Relaxed structures from a DFT study of these cases:
- a 2-atom Al cluster on Si(111), with one H on each top Si atom
- a single Al adatom on Si(111), with one H on each top Si atom
- a 3-atom Al cluster on Si(111), with one H on each top Si atom
- a 4-atom Al cluster on Si(111), with one H on each top Si atom
- a 5-atom Al cluster on Si(111), with one H on each top Si atom
- a 6-atom Al cluster on Si(111), with one H on each top Si atom

They can include metastable forms and reference structures, such as a clean host or a free molecule. Learned potentials proposed many of the starting structures, and made any amorphous part.

A slab (Al3H18Si54, net moment 1 μB), relaxed in r2SCAN+rVV10 with the first 27 atoms held:
75
Lattice="11.531 0 0 -5.7655 9.9861 0 0 0 28.5" pbc="T T F"
H 1.922 1.11 2
H 5.766 1.11 2
H 9.609 1.11 2
H 0 4.438 2
H 3.844 4.438 2
H 7.687 4.438 2
H -1.922 7.767 2
H 1.922 7.767 2
H 5.766 7.767 2
Si 1.922 1.11 3.496
Si 5.766 1.11 3.496
Si 9.609 1.11 3.496
Si 0 4.438 3.496
Si 3.844 4.438 3.496
Si 7.687 4.438 3.496
Si -1.922 7.767 3.496
Si 1.922 7.767 3.496
Si 5.766 7.767 3.496
Si 0 0 4.28
Si 3.844 0 4.28
Si 7.687 0 4.28
Si -1.922 3.329 4.28
Si 1.922 3.329 4.28
Si 5.766 3.329 4.28
Si -3.844 6.657 4.28
Si 0 6.657 4.28
Si 3.844 6.657 4.28
Si 3.85 0.004 6.62
Si 7.685 0.001 6.641
Si 1.93 3.324 6.609
Si 5.769 3.32 6.622
Si 9.606 3.325 6.628
Si -3.84 6.655 6.628
Si 0 6.661 6.628
Si 3.846 6.666 6.639
Si 5.76 9.98 6.639
Si 0.01 2.223 7.378
Si 3.845 2.22 7.398
Si 7.685 2.22 7.427
Si -1.918 5.545 7.41
Si 1.924 5.538 7.378
Si 5.768 5.54 7.399
Si -3.836 8.879 7.399
Si -0.006 8.879 7.421
Si 3.84 8.88 7.47
Si 0.036 2.222 9.713
Si 3.868 2.205 9.743
Si 1.94 5.511 9.714
Si 5.777 5.502 9.743
Si -3.798 8.891 9.745
Si 7.683 2.212 9.789
Si -1.908 5.539 9.759
Si -0.003 8.885 9.78
Si 3.872 8.868 9.866
Si 5.821 7.735 10.404
Si 1.94 1.119 10.511
Si 9.631 1.154 10.528
Si 0.019 4.427 10.501
Si 3.849 4.418 10.513
Si 7.706 4.431 10.532
Si 1.893 7.731 10.499
Si -1.908 7.752 10.531
Si 5.776 1.102 10.573
H 1.919 1.119 12.007
H 9.863 1.265 12.019
H 0.04 4.416 11.997
H 3.838 4.438 12.009
H 7.694 4.451 12.028
H 1.962 7.48 12.004
H 6.013 7.619 12.002
H -1.924 7.755 12.027
H 5.642 1.174 12.057
Al 2.658 9.476 12.386
Al 4.942 8.168 13.404
Al 3.265 9.19 14.936

A slab (Al3H18Si54, net moment 1 μB), relaxed in r2SCAN+rVV10 with the first 27 atoms held:
75
Lattice="11.531 0 0 -5.7655 9.9861 0 0 0 28.5" pbc="T T F"
H 1.922 1.11 2
H 5.766 1.11 2
H 9.609 1.11 2
H 0 4.438 2
H 3.844 4.438 2
H 7.687 4.438 2
H -1.922 7.767 2
H 1.922 7.767 2
H 5.766 7.767 2
Si 1.922 1.11 3.496
Si 5.766 1.11 3.496
Si 9.609 1.11 3.496
Si 0 4.438 3.496
Si 3.844 4.438 3.496
Si 7.687 4.438 3.496
Si -1.922 7.767 3.496
Si 1.922 7.767 3.496
Si 5.766 7.767 3.496
Si 0 0 4.28
Si 3.844 0 4.28
Si 7.687 0 4.28
Si -1.922 3.329 4.28
Si 1.922 3.329 4.28
Si 5.766 3.329 4.28
Si -3.844 6.657 4.28
Si 0 6.657 4.28
Si 3.844 6.657 4.28
Si 0.007 0.003 6.62
Si 3.842 0.001 6.641
Si -1.913 3.323 6.61
Si 1.923 3.321 6.62
Si 5.763 3.326 6.628
Si -3.843 6.66 6.628
Si 0.003 6.666 6.64
Si 3.848 6.655 6.628
Si 1.915 9.979 6.64
Si 0.001 2.219 7.4
Si 3.84 2.221 7.421
Si 7.698 2.222 7.378
Si -1.919 5.538 7.379
Si 1.924 5.54 7.399
Si 5.77 5.545 7.41
Si -3.848 8.878 7.42
Si 3.852 8.878 7.398
Si -0.006 8.879 7.475
Si 0.024 2.205 9.746
Si 7.729 2.222 9.713
Si -1.904 5.513 9.715
Si 1.934 5.5 9.743
Si 3.89 8.889 9.742
Si 3.837 2.213 9.78
Si 5.78 5.538 9.759
Si -3.846 8.884 9.779
Si 0.024 8.859 9.876
Si 1.979 7.733 10.4
Si 9.629 1.115 10.514
Si 5.786 1.157 10.512
Si 0.004 4.418 10.514
Si 3.864 4.429 10.53
Si 7.707 4.426 10.502
Si -1.957 7.729 10.516
Si 5.78 7.753 10.53
Si 1.934 1.101 10.57
H 9.606 1.114 12.009
H 6.009 1.252 12.011
H -0.004 4.436 12.01
H 3.851 4.442 12.026
H 7.725 4.413 11.998
H -1.93 7.473 12.013
H 2.189 7.61 11.996
H 5.762 7.757 12.026
H 1.815 1.171 12.055
Al -1.123 9.529 12.393
Al 1.144 8.184 13.391
Al -0.607 9.056 14.935

A slab (Al3H18Si54, net moment 1 μB), relaxed in r2SCAN+rVV10 with the first 27 atoms held:
75
Lattice="11.531 0 0 -5.7655 9.9861 0 0 0 28.5" pbc="T T F"
H 1.922 1.11 2
H 5.766 1.11 2
H 9.609 1.11 2
H 0 4.438 2
H 3.844 4.438 2
H 7.687 4.438 2
H -1.922 7.767 2
H 1.922 7.767 2
H 5.766 7.767 2
Si 1.922 1.11 3.496
Si 5.766 1.11 3.496
Si 9.609 1.11 3.496
Si 0 4.438 3.496
Si 3.844 4.438 3.496
Si 7.687 4.438 3.496
Si -1.922 7.767 3.496
Si 1.922 7.767 3.496
Si 5.766 7.767 3.496
Si 0 0 4.28
Si 3.844 0 4.28
Si 7.687 0 4.28
Si -1.922 3.329 4.28
Si 1.922 3.329 4.28
Si 5.766 3.329 4.28
Si -3.844 6.657 4.28
Si 0 6.657 4.28
Si 3.844 6.657 4.28
Si 3.856 0.002 6.625
Si -1.925 3.334 6.631
Si 1.921 3.322 6.622
Si 5.768 3.333 6.632
Si -3.84 6.657 6.629
Si -0.006 6.663 6.629
Si 3.84 6.661 6.632
Si 1.922 9.982 6.636
Si 5.756 9.98 6.624
Si -0.002 2.212 7.393
Si 3.845 2.222 7.411
Si 7.688 2.218 7.417
Si 1.914 5.541 7.389
Si -1.92 5.55 7.432
Si 5.764 5.554 7.416
Si -3.84 8.886 7.376
Si 0.004 8.876 7.435
Si 3.839 8.873 7.443
Si 0.001 2.21 9.736
Si 1.897 5.584 9.733
Si -3.828 8.889 9.707
Si 3.845 2.211 9.769
Si 7.686 2.222 9.77
Si -1.917 5.56 9.794
Si 5.785 5.57 9.774
Si 0.031 8.867 9.794
Si 3.821 8.854 9.815
Si 3.825 4.465 10.442
Si 1.916 1.105 10.507
Si 5.771 1.109 10.54
Si 9.612 1.113 10.523
Si 0.007 4.422 10.513
Si 7.692 4.438 10.539
Si -1.925 7.793 10.524
Si 5.8 7.796 10.516
Si 1.908 7.735 10.669
H 1.905 1.085 12.003
H 5.764 1.136 12.036
H 9.634 1.173 12.022
H 0.033 4.351 12.011
H 7.677 4.434 12.035
H 3.801 4.457 11.983
H -2.022 7.84 12.016
H 5.924 7.809 12.005
Al 0.814 7.005 12.974
Al 2.92 8.377 13.01
Al 3.33 5.907 13.305
H 3.998 4.893 14.34

A slab (Al3H18Si54, net moment 1 μB), relaxed in r2SCAN+rVV10 with the first 27 atoms held:
75
Lattice="11.531 0 0 -5.7655 9.9861 0 0 0 28.5" pbc="T T F"
H 1.922 1.11 2
H 5.766 1.11 2
H 9.609 1.11 2
H 0 4.438 2
H 3.844 4.438 2
H 7.687 4.438 2
H -1.922 7.767 2
H 1.922 7.767 2
H 5.766 7.767 2
Si 1.922 1.11 3.496
Si 5.766 1.11 3.496
Si 9.609 1.11 3.496
Si 0 4.438 3.496
Si 3.844 4.438 3.496
Si 7.687 4.438 3.496
Si -1.922 7.767 3.496
Si 1.922 7.767 3.496
Si 5.766 7.767 3.496
Si 0 0 4.28
Si 3.844 0 4.28
Si 7.687 0 4.28
Si -1.922 3.329 4.28
Si 1.922 3.329 4.28
Si 5.766 3.329 4.28
Si -3.844 6.657 4.28
Si 0 6.657 4.28
Si 3.844 6.657 4.28
Si 7.684 0.005 6.629
Si 11.526 0.002 6.635
Si -1.924 3.333 6.634
Si 1.916 3.336 6.637
Si 5.764 3.332 6.629
Si -0.001 6.657 6.637
Si 3.843 6.659 6.638
Si 7.68 6.66 6.636
Si -1.937 9.981 6.622
Si -0.005 2.223 7.43
Si 3.838 2.215 7.399
Si 7.682 2.224 7.424
Si 5.758 5.545 7.434
Si -1.929 5.554 7.428
Si -3.854 8.879 7.435
Si -0.012 8.884 7.402
Si 3.833 8.88 7.426
Si 1.922 5.556 7.451
Si 3.838 2.207 9.745
Si -0.021 8.895 9.747
Si -0.006 2.228 9.788
Si 7.685 2.233 9.778
Si -1.93 5.559 9.784
Si 1.909 5.561 9.829
Si 5.775 5.593 9.798
Si -3.856 8.886 9.793
Si 3.873 8.882 9.783
Si 5.76 1.122 10.533
Si 3.858 4.425 10.492
Si -1.928 7.782 10.548
Si 1.909 7.817 10.509
Si 1.917 1.123 10.553
Si 9.6 1.116 10.552
Si -0.021 4.444 10.568
Si 7.679 4.449 10.557
Si 5.778 7.797 10.629
H 1.936 1.142 12.049
H 5.737 1.114 12.03
H 9.593 1.117 12.048
H 3.836 4.211 12.035
H -1.908 7.789 12.044
H 1.773 7.93 12.041
H -0.037 4.44 12.064
H 7.691 4.441 12.053
H 3.644 6.569 12.439
Al 5.161 7.462 12.998
Al 4.068 5.312 13.672
Al 2.583 7.448 13.915

A slab (Al3H18Si54, net moment 1 μB), relaxed in r2SCAN+rVV10 with the first 27 atoms held:
75
Lattice="11.531 0 0 -5.7655 9.9861 0 0 0 28.5" pbc="T T F"
H 1.922 1.11 2
H 5.766 1.11 2
H 9.609 1.11 2
H 0 4.438 2
H 3.844 4.438 2
H 7.687 4.438 2
H -1.922 7.767 2
H 1.922 7.767 2
H 5.766 7.767 2
Si 1.922 1.11 3.496
Si 5.766 1.11 3.496
Si 9.609 1.11 3.496
Si 0 4.438 3.496
Si 3.844 4.438 3.496
Si 7.687 4.438 3.496
Si -1.922 7.767 3.496
Si 1.922 7.767 3.496
Si 5.766 7.767 3.496
Si 0 0 4.28
Si 3.844 0 4.28
Si 7.687 0 4.28
Si -1.922 3.329 4.28
Si 1.922 3.329 4.28
Si 5.766 3.329 4.28
Si -3.844 6.657 4.28
Si 0 6.657 4.28
Si 3.844 6.657 4.28
Si 3.854 0.004 6.618
Si 11.522 0.01 6.644
Si 1.906 3.323 6.638
Si 5.758 3.337 6.622
Si 9.611 3.322 6.626
Si 7.684 6.646 6.623
Si 0.001 6.654 6.633
Si 3.842 6.68 6.648
Si 1.936 9.983 6.638
Si 3.838 2.224 7.404
Si 7.676 2.226 7.389
Si -1.925 5.541 7.415
Si 1.925 5.547 7.424
Si 5.755 5.552 7.43
Si -3.836 8.873 7.365
Si 0.004 8.879 7.408
Si -0.016 2.225 7.467
Si 3.847 8.892 7.505
Si 7.69 2.21 9.724
Si -3.804 8.84 9.698
Si 3.865 2.222 9.753
Si -1.936 5.537 9.767
Si 5.762 5.536 9.79
Si 1.927 5.551 9.782
Si 0 8.878 9.754
Si -0.002 2.191 9.88
Si 3.835 8.885 9.938
Si 1.959 1.05 10.471
Si 5.778 1.11 10.527
Si -0.006 4.436 10.515
Si 7.681 4.413 10.537
Si -1.905 7.755 10.532
Si 5.827 7.773 10.527
Si 3.83 4.427 10.563
Si 1.873 7.752 10.6
Si 9.587 1.14 10.654
H 2.195 0.973 12.032
H 5.779 1.119 12.023
H 7.689 4.396 12.033
H -1.941 7.783 12.027
H 9.188 1.336 12.098
H 3.801 4.393 12.064
H 0.037 4.657 12.06
H 1.713 7.72 12.08
H 5.954 7.71 12.053
Al 0.456 1.286 12.66
Al 4.641 9.123 12.864
Al 1.192 3.814 13.466

A slab (Al3H18Si54, net moment 1 μB), relaxed in r2SCAN+rVV10 with the first 27 atoms held:
75
Lattice="11.531 0 0 -5.7655 9.9861 0 0 0 28.5" pbc="T T F"
H 1.922 1.11 2
H 5.766 1.11 2
H 9.609 1.11 2
H 0 4.438 2
H 3.844 4.438 2
H 7.687 4.438 2
H -1.922 7.767 2
H 1.922 7.767 2
H 5.766 7.767 2
Si 1.922 1.11 3.496
Si 5.766 1.11 3.496
Si 9.609 1.11 3.496
Si 0 4.438 3.496
Si 3.844 4.438 3.496
Si 7.687 4.438 3.496
Si -1.922 7.767 3.496
Si 1.922 7.767 3.496
Si 5.766 7.767 3.496
Si 0 0 4.28
Si 3.844 0 4.28
Si 7.687 0 4.28
Si -1.922 3.329 4.28
Si 1.922 3.329 4.28
Si 5.766 3.329 4.28
Si -3.844 6.657 4.28
Si 0 6.657 4.28
Si 3.844 6.657 4.28
Si 3.857 0.001 6.615
Si 11.522 0.006 6.644
Si -1.914 3.317 6.626
Si 1.912 3.316 6.631
Si 5.764 3.333 6.617
Si 7.687 6.644 6.618
Si 0.003 6.653 6.627
Si 3.849 6.679 6.641
Si 1.942 9.979 6.636
Si 3.847 2.219 7.39
Si 7.683 2.222 7.376
Si -1.919 5.538 7.4
Si 1.932 5.541 7.39
Si 5.762 5.548 7.412
Si -3.833 8.869 7.353
Si 0.009 8.876 7.399
Si -0.005 2.22 7.464
Si 3.851 8.886 7.502
Si 3.882 2.224 9.737
Si 7.684 2.215 9.709
Si -1.931 5.538 9.747
Si 1.935 5.547 9.729
Si -3.796 8.835 9.684
Si 0.007 8.872 9.743
Si 5.768 5.534 9.768
Si 0.011 2.207 9.878
Si 3.834 8.871 9.944
Si 1.976 1.05 10.427
Si 5.786 1.103 10.509
Si 3.837 4.431 10.527
Si 7.687 4.415 10.514
Si 0.011 4.452 10.465
Si -1.897 7.75 10.511
Si 5.836 7.767 10.509
Si 9.591 1.141 10.607
Si 1.88 7.73 10.567
H 2.153 0.97 11.994
H 5.789 1.119 12.006
H 3.807 4.408 12.028
H 7.697 4.396 12.01
H 0.076 4.668 12.015
H 1.715 7.635 12.045
H 5.958 7.689 12.034
H -1.934 7.772 12.006
H 9.24 1.323 12.069
Al 0.38 1.242 12.55
Al 4.568 9.106 12.729
Al 1.043 3.736 13.477

A slab (Al3H18Si54), relaxed in PBEsol with the first 27 atoms held:
75
Lattice="11.531 0 0 -5.7655 9.9861 0 0 0 28.5" pbc="T T F"
H 1.922 1.11 2
H 5.766 1.11 2
H 9.609 1.11 2
H 0 4.438 2
H 3.844 4.438 2
H 7.687 4.438 2
H -1.922 7.767 2
H 1.922 7.767 2
H 5.766 7.767 2
Si 1.922 1.11 3.496
Si 5.766 1.11 3.496
Si 9.609 1.11 3.496
Si 0 4.438 3.496
Si 3.844 4.438 3.496
Si 7.687 4.438 3.496
Si -1.922 7.767 3.496
Si 1.922 7.767 3.496
Si 5.766 7.767 3.496
Si 0 0 4.28
Si 3.844 0 4.28
Si 7.687 0 4.28
Si -1.922 3.329 4.28
Si 1.922 3.329 4.28
Si 5.766 3.329 4.28
Si -3.844 6.657 4.28
Si 0 6.657 4.28
Si 3.844 6.657 4.28
Si 3.842 0.016 6.614
Si 11.521 0.009 6.649
Si -1.9 3.308 6.642
Si 1.913 3.32 6.641
Si 5.765 3.334 6.607
Si 7.685 6.646 6.592
Si 0.005 6.655 6.624
Si 3.851 6.664 6.623
Si 1.93 9.983 6.634
Si -3.846 8.862 7.315
Si 3.848 2.233 7.391
Si 7.681 2.224 7.363
Si -1.929 5.54 7.35
Si 1.932 5.547 7.389
Si 5.77 5.551 7.351
Si -0.009 8.879 7.374
Si 0.014 2.209 7.517
Si 3.844 8.87 7.456
Si -3.842 8.816 9.631
Si 3.882 2.257 9.74
Si 7.62 2.25 9.694
Si 1.911 5.547 9.736
Si 5.727 5.532 9.676
Si -2.032 5.572 9.678
Si -0.052 8.883 9.708
Si 3.767 8.84 9.864
Si -0.018 2.231 9.971
Si 2.002 1.024 10.352
Si -0.082 4.546 10.394
Si 5.788 7.746 10.426
Si 5.756 1.101 10.501
Si 9.496 1.109 10.495
Si 7.619 4.446 10.478
Si 3.822 4.452 10.544
Si 1.811 7.732 10.513
Si -1.954 7.761 10.472
H 2.016 0.809 11.911
H -0.11 4.609 11.947
H 5.764 1.106 12.008
H 9.269 1.194 12.017
H 4.048 4.537 12.027
H 7.632 4.458 11.985
H 5.849 7.632 11.968
H 1.684 7.678 12.013
H -1.997 7.764 11.979
Al 1.441 3.28 12.179
Al 0.091 1.033 12.376
Al 4.293 8.889 12.578

A slab (Al3H18Si54, net moment 0.3 μB), relaxed in rev-vdW-DF2 with the first 27 atoms held:
75
Lattice="11.531 0 0 -5.7655 9.9861 0 0 0 28.5" pbc="T T F"
H 1.922 1.11 2
H 5.766 1.11 2
H 9.609 1.11 2
H 0 4.438 2
H 3.844 4.438 2
H 7.687 4.438 2
H -1.922 7.767 2
H 1.922 7.767 2
H 5.766 7.767 2
Si 1.922 1.11 3.496
Si 5.766 1.11 3.496
Si 9.609 1.11 3.496
Si 0 4.438 3.496
Si 3.844 4.438 3.496
Si 7.687 4.438 3.496
Si -1.922 7.767 3.496
Si 1.922 7.767 3.496
Si 5.766 7.767 3.496
Si 0 0 4.28
Si 3.844 0 4.28
Si 7.687 0 4.28
Si -1.922 3.329 4.28
Si 1.922 3.329 4.28
Si 5.766 3.329 4.28
Si -3.844 6.657 4.28
Si 0 6.657 4.28
Si 3.844 6.657 4.28
Si 3.857 -0.001 6.622
Si -1.912 3.314 6.639
Si 1.918 3.314 6.64
Si 5.769 3.336 6.622
Si 7.688 6.641 6.625
Si 0.004 6.654 6.635
Si 3.853 6.676 6.646
Si 1.943 9.98 6.643
Si 11.524 0.001 6.653
Si 3.853 2.22 7.392
Si 7.683 2.223 7.384
Si -1.917 5.538 7.413
Si 1.934 5.542 7.397
Si 5.764 5.548 7.424
Si -3.83 8.866 7.365
Si 0.011 8.876 7.411
Si 0.004 2.212 7.486
Si 3.85 8.883 7.511
Si 3.893 2.239 9.74
Si 7.665 2.23 9.725
Si 1.937 5.557 9.741
Si -3.799 8.839 9.704
Si 5.766 5.539 9.788
Si -1.936 5.551 9.768
Si 0.006 8.878 9.761
Si 0.016 2.221 9.903
Si 3.834 8.875 9.955
Si 1.994 1.061 10.431
Si 5.782 1.109 10.535
Si 7.685 4.424 10.546
Si 0.01 4.473 10.487
Si -1.899 7.761 10.54
Si 5.834 7.772 10.535
Si 9.575 1.153 10.596
Si 3.836 4.437 10.551
Si 1.878 7.737 10.589
H 2.152 1.014 11.997
H 5.777 1.13 12.043
H 0.07 4.695 12.038
H -1.934 7.783 12.047
H 9.276 1.338 12.081
H 3.795 4.404 12.064
H 7.695 4.401 12.054
H 1.723 7.644 12.08
H 5.959 7.687 12.065
Al 0.331 1.278 12.569
Al 4.513 9.082 12.822
Al 1.115 3.796 13.518

A slab (Al3H18Si54, net moment 1 μB), relaxed in PBEsol with the first 27 atoms held:
75
Lattice="11.531 0 0 -5.7655 9.9861 0 0 0 28.5" pbc="T T F"
H 1.922 1.11 2
H 5.766 1.11 2
H 9.609 1.11 2
H 0 4.438 2
H 3.844 4.438 2
H 7.687 4.438 2
H -1.922 7.767 2
H 1.922 7.767 2
H 5.766 7.767 2
Si 1.922 1.11 3.496
Si 5.766 1.11 3.496
Si 9.609 1.11 3.496
Si 0 4.438 3.496
Si 3.844 4.438 3.496
Si 7.687 4.438 3.496
Si -1.922 7.767 3.496
Si 1.922 7.767 3.496
Si 5.766 7.767 3.496
Si 0 0 4.28
Si 3.844 0 4.28
Si 7.687 0 4.28
Si -1.922 3.329 4.28
Si 1.922 3.329 4.28
Si 5.766 3.329 4.28
Si -3.844 6.657 4.28
Si 0 6.657 4.28
Si 3.844 6.657 4.28
Si 3.848 0.004 6.617
Si 7.683 0.002 6.636
Si 1.937 3.32 6.607
Si 5.768 3.322 6.619
Si 9.608 3.325 6.625
Si -3.839 6.655 6.626
Si 0.002 6.659 6.625
Si 3.848 6.669 6.637
Si 5.757 9.978 6.636
Si 0.014 2.222 7.365
Si 3.851 2.216 7.398
Si 7.684 2.221 7.414
Si -1.916 5.544 7.4
Si 1.927 5.535 7.366
Si 5.768 5.543 7.394
Si -3.838 8.877 7.394
Si -0.007 8.878 7.407
Si 3.836 8.882 7.467
Si 0.056 2.225 9.698
Si 3.888 2.194 9.743
Si -1.903 5.536 9.745
Si 1.947 5.49 9.7
Si 5.779 5.5 9.736
Si -3.796 8.892 9.738
Si 7.688 2.219 9.77
Si -0.008 8.878 9.76
Si 3.865 8.871 9.859
Si 5.816 7.738 10.39
Si 1.954 1.117 10.502
Si 9.645 1.168 10.49
Si 0.02 4.425 10.489
Si 3.858 4.408 10.505
Si 7.711 4.433 10.517
Si -1.908 7.748 10.515
Si 1.887 7.711 10.46
Si 5.803 1.086 10.57
H 1.923 1.119 12.009
H 9.849 1.25 12.008
H 0.04 4.413 11.996
H 3.843 4.437 12.012
H 7.702 4.446 12.024
H 1.966 7.503 11.992
H 6.007 7.638 12.004
H -1.917 7.752 12.022
H 5.689 1.147 12.07
Al 2.554 9.555 12.276
Al 4.795 8.188 13.294
Al 3.134 9.249 14.848

A slab (Al3H18Si54, net moment 1 μB), relaxed in rev-vdW-DF2 with the first 27 atoms held:
75
Lattice="11.531 0 0 -5.7655 9.9861 0 0 0 28.5" pbc="T T F"
H 1.922 1.11 2
H 5.766 1.11 2
H 9.609 1.11 2
H 0 4.438 2
H 3.844 4.438 2
H 7.687 4.438 2
H -1.922 7.767 2
H 1.922 7.767 2
H 5.766 7.767 2
Si 1.922 1.11 3.496
Si 5.766 1.11 3.496
Si 9.609 1.11 3.496
Si 0 4.438 3.496
Si 3.844 4.438 3.496
Si 7.687 4.438 3.496
Si -1.922 7.767 3.496
Si 1.922 7.767 3.496
Si 5.766 7.767 3.496
Si 0 0 4.28
Si 3.844 0 4.28
Si 7.687 0 4.28
Si -1.922 3.329 4.28
Si 1.922 3.329 4.28
Si 5.766 3.329 4.28
Si -3.844 6.657 4.28
Si 0 6.657 4.28
Si 3.844 6.657 4.28
Si 3.849 0.003 6.628
Si 1.932 3.324 6.615
Si 5.772 3.318 6.631
Si 9.605 3.324 6.637
Si -3.839 6.655 6.638
Si 0 6.661 6.636
Si 3.848 6.666 6.647
Si 5.761 9.98 6.646
Si 7.684 0.001 6.65
Si 0.012 2.223 7.39
Si 3.846 2.219 7.412
Si -1.918 5.544 7.429
Si 1.925 5.537 7.391
Si 5.769 5.538 7.417
Si -3.837 8.877 7.42
Si -0.008 8.879 7.438
Si 7.687 2.218 7.452
Si 3.84 8.88 7.483
Si 0.039 2.221 9.731
Si 1.943 5.505 9.733
Si 3.874 2.2 9.762
Si 7.692 2.207 9.824
Si -1.907 5.537 9.786
Si 5.779 5.506 9.769
Si -3.803 8.891 9.777
Si -0.004 8.881 9.806
Si 3.866 8.877 9.883
Si 1.944 1.122 10.541
Si 0.021 4.425 10.532
Si 3.853 4.413 10.541
Si 1.898 7.725 10.518
Si 5.811 7.739 10.455
Si 5.78 1.099 10.609
Si 9.648 1.154 10.57
Si 7.706 4.431 10.568
Si -1.91 7.751 10.566
H 1.925 1.13 12.048
H 0.046 4.412 12.039
H 3.837 4.43 12.048
H 1.982 7.435 12.036
H 5.957 7.631 12.045
H 5.629 1.179 12.101
H 9.882 1.278 12.064
H 7.694 4.456 12.075
H -1.917 7.754 12.073
Al 2.528 9.433 12.49
Al 4.776 7.914 13.526
Al 3.328 9.334 15.046

A slab (Al4H18Si54), relaxed in r2SCAN+rVV10 with the first 27 atoms held:
76
Lattice="11.531 0 0 -5.7655 9.9861 0 0 0 28.5" pbc="T T F"
H 1.922 1.11 2
H 5.766 1.11 2
H 9.609 1.11 2
H 0 4.438 2
H 3.844 4.438 2
H 7.687 4.438 2
H -1.922 7.767 2
H 1.922 7.767 2
H 5.766 7.767 2
Si 1.922 1.11 3.496
Si 5.766 1.11 3.496
Si 9.609 1.11 3.496
Si 0 4.438 3.496
Si 3.844 4.438 3.496
Si 7.687 4.438 3.496
Si -1.922 7.767 3.496
Si 1.922 7.767 3.496
Si 5.766 7.767 3.496
Si 0 0 4.28
Si 3.844 0 4.28
Si 7.687 0 4.28
Si -1.922 3.329 4.28
Si 1.922 3.329 4.28
Si 5.766 3.329 4.28
Si -3.844 6.657 4.28
Si 0 6.657 4.28
Si 3.844 6.657 4.28
Si 3.843 0.001 6.634
Si 1.919 3.333 6.634
Si 5.76 3.331 6.633
Si 9.604 3.329 6.63
Si -0.005 6.66 6.635
Si 3.841 6.658 6.63
Si 7.684 6.657 6.632
Si 1.916 9.984 6.624
Si 5.764 9.985 6.622
Si -0.006 2.217 7.411
Si 3.838 2.221 7.429
Si 7.68 2.215 7.415
Si -1.927 5.547 7.427
Si 1.917 5.554 7.429
Si 5.76 5.552 7.43
Si -3.849 8.878 7.418
Si -0.002 8.88 7.433
Si 3.84 8.882 7.404
Si 3.836 8.887 9.749
Si -0.01 2.206 9.76
Si 3.834 2.223 9.783
Si 7.676 2.203 9.765
Si -1.934 5.56 9.799
Si 1.923 5.564 9.787
Si 5.746 5.56 9.787
Si -3.855 8.883 9.769
Si -0.003 8.885 9.792
Si 9.598 1.111 10.545
Si -0.012 4.436 10.486
Si 7.676 4.434 10.494
Si -1.934 7.771 10.531
Si 5.749 7.784 10.541
Si 1.912 1.114 10.551
Si 5.751 1.118 10.566
Si 3.831 4.438 10.562
Si 1.926 7.786 10.552
H 1.896 1.118 12.045
H 9.597 1.107 12.039
H 0.064 4.335 12.037
H 7.598 4.332 12.046
H 1.96 7.809 12.046
H 5.733 7.809 12.039
H 5.762 1.13 12.061
H 3.829 4.44 12.056
H -2.062 8.015 12.137
Al -3.306 7.347 13.535
Al -0.728 7.462 13.456
Al 8.314 4.771 13.747
Al -0.556 4.878 13.738

A slab (Al4H18Si54), relaxed in r2SCAN+rVV10 with the first 27 atoms held:
76
Lattice="11.531 0 0 -5.7655 9.9861 0 0 0 28.5" pbc="T T F"
H 1.922 1.11 2
H 5.766 1.11 2
H 9.609 1.11 2
H 0 4.438 2
H 3.844 4.438 2
H 7.687 4.438 2
H -1.922 7.767 2
H 1.922 7.767 2
H 5.766 7.767 2
Si 1.922 1.11 3.496
Si 5.766 1.11 3.496
Si 9.609 1.11 3.496
Si 0 4.438 3.496
Si 3.844 4.438 3.496
Si 7.687 4.438 3.496
Si -1.922 7.767 3.496
Si 1.922 7.767 3.496
Si 5.766 7.767 3.496
Si 0 0 4.28
Si 3.844 0 4.28
Si 7.687 0 4.28
Si -1.922 3.329 4.28
Si 1.922 3.329 4.28
Si 5.766 3.329 4.28
Si -3.844 6.657 4.28
Si 0 6.657 4.28
Si 3.844 6.657 4.28
Si 0 0.006 6.629
Si 3.837 0.007 6.628
Si 7.685 0.001 6.631
Si 1.918 3.342 6.637
Si 5.763 3.329 6.63
Si 9.605 3.328 6.629
Si 0.003 6.658 6.632
Si 3.835 6.659 6.632
Si 7.685 6.659 6.618
Si -0.003 2.226 7.428
Si 3.837 2.227 7.425
Si 7.682 2.22 7.425
Si -1.927 5.552 7.402
Si 5.763 5.554 7.403
Si -3.847 8.874 7.41
Si -0.01 8.88 7.414
Si 3.845 8.882 7.417
Si 1.918 5.556 7.456
Si -1.933 5.544 9.745
Si 5.765 5.547 9.747
Si -0.014 2.207 9.785
Si 3.842 2.209 9.782
Si 7.68 2.216 9.778
Si 1.915 5.532 9.849
Si -3.85 8.844 9.761
Si -0.022 8.877 9.763
Si 3.853 8.88 9.767
Si 1.912 1.085 10.496
Si -0.027 4.426 10.541
Si 3.856 4.427 10.54
Si 7.679 4.439 10.534
Si -1.927 7.751 10.545
Si 1.914 7.776 10.483
Si 5.755 7.753 10.549
Si 5.763 1.103 10.555
Si 9.593 1.104 10.562
H 1.907 1.13 12.035
H 5.761 1.095 12.048
H 7.679 4.458 12.028
H -1.934 7.746 12.038
H 1.906 7.832 12.037
H 5.757 7.751 12.042
H 9.588 1.095 12.054
H 4.282 4.342 12.053
H -0.445 4.351 12.056
Al 1.912 2.737 13.455
Al 3.503 4.74 13.653
Al 0.338 4.757 13.658
Al 1.93 6.84 13.715
